Relaxed crystal structures

SeI2 (P42/mnm), relaxed in optB86b-vdW:
{"group": "P4_2/mnm", "cell": {"a": 7.911, "c": 3.883}, "sites": [["Se", "2a", 0, 0, 0], ["I", "4f", 0.3164, 0.3164, 0]]}

BiSeI (Pnma), relaxed in optB86b-vdW:
{"group": "Pnma", "cell": {"a": 8.73, "b": 4.223, "c": 10.664}, "sites": [["Bi", "4c", 0.1308, 0.25, 0.128], ["Se", "4c", 0.8289, 0.25, 0.0516], ["I", "4c", 0.5162, 0.25, 0.8273]]}

NbSeI (F-43m), relaxed in optB86b-vdW:
{"group": "F-43m", "cell": {"a": 10.797}, "sites": [["Nb", "16e", 0.5981, 0.5981, 0.5981], ["Se", "16e", 0.3671, 0.3671, 0.3671], ["I", "16e", 0.8735, 0.8735, 0.8735]]}

IrSeI (P213), relaxed in optB86b-vdW:
{"group": "P2_13", "cell": {"a": 6.398}, "sites": [["Ir", "4a", 0.9843, 0.9843, 0.9843], ["Se", "4a", 0.3529, 0.3529, 0.3529], ["I", "4a", 0.6488, 0.6488, 0.6488]]}

IrSeI (P3m1), relaxed in optB86b-vdW:
{"group": "P3m1", "cell": {"a": 3.845, "c": 5.652}, "sites": [["Ir", "1a", 0, 0, 0], ["Se", "1b", "1/3", "2/3", 0.2163], ["I", "1c", "2/3", "1/3", 0.7322]]}

IrSeI (Pnma), no spin, relaxed in optB86b-vdW:
{"group": "Pnma", "cell": {"a": 12.884, "b": 3.787, "c": 6.159}, "sites": [["Ir", "4c", 0.1227, 0.25, 0.9992], ["Se", "4c", 0.9564, 0.25, 0.7973], ["I", "4c", 0.8108, 0.25, 0.2893]]}

IrSeI (P21/c), no spin, relaxed in optB86b-vdW:
{"group": "P2_1/c", "cell": {"a": 6.749, "b": 5.712, "c": 7.25, "beta": 91.26}, "sites": [["Ir", "4e", 0.2801, 0.0364, 0.1449], ["Se", "4e", 0.4541, 0.2385, 0.4063], ["I", "4e", 0.0929, 0.7421, 0.3855]]}

OsSeI (P21/c), relaxed in optB86b-vdW:
{"group": "P2_1/c", "cell": {"a": 6.743, "b": 5.436, "c": 7.426, "beta": 91.31}, "sites": [["Os", "4e", 0.2795, 0.0237, 0.1425], ["Se", "4e", 0.4357, 0.2426, 0.3998], ["I", "4e", 0.0904, 0.7436, 0.3837]]}

OsSeI (P-3m1), no spin, relaxed in optB86b-vdW:
{"group": "P-3m1", "cell": {"a": 3.865, "c": 11.478}, "sites": [["Se", "2c", 0, 0, 0.117], ["Os", "2d", "1/3", "2/3", 0.2069], ["I", "2d", "1/3", "2/3", 0.6518]]}

ReSeI (I-4m2), relaxed in optB86b-vdW:
{"group": "I-4m2", "cell": {"a": 7.77, "c": 9.544}, "sites": [["Re", "8i", 0.2184, 0, 0.0928], ["Se", "8i", 0.2214, 0, 0.8388], ["I", "8i", 0.2764, 0, 0.3902]]}

Pt2SeI2 (I-4m2), relaxed in optB86b-vdW:
{"group": "I-4m2", "cell": {"a": 3.803, "c": 19.456}, "sites": [["Se", "2a", 0, 0, 0], ["Pt", "4f", 0, 0.5, 0.079], ["I", "4e", 0, 0, 0.173]]}
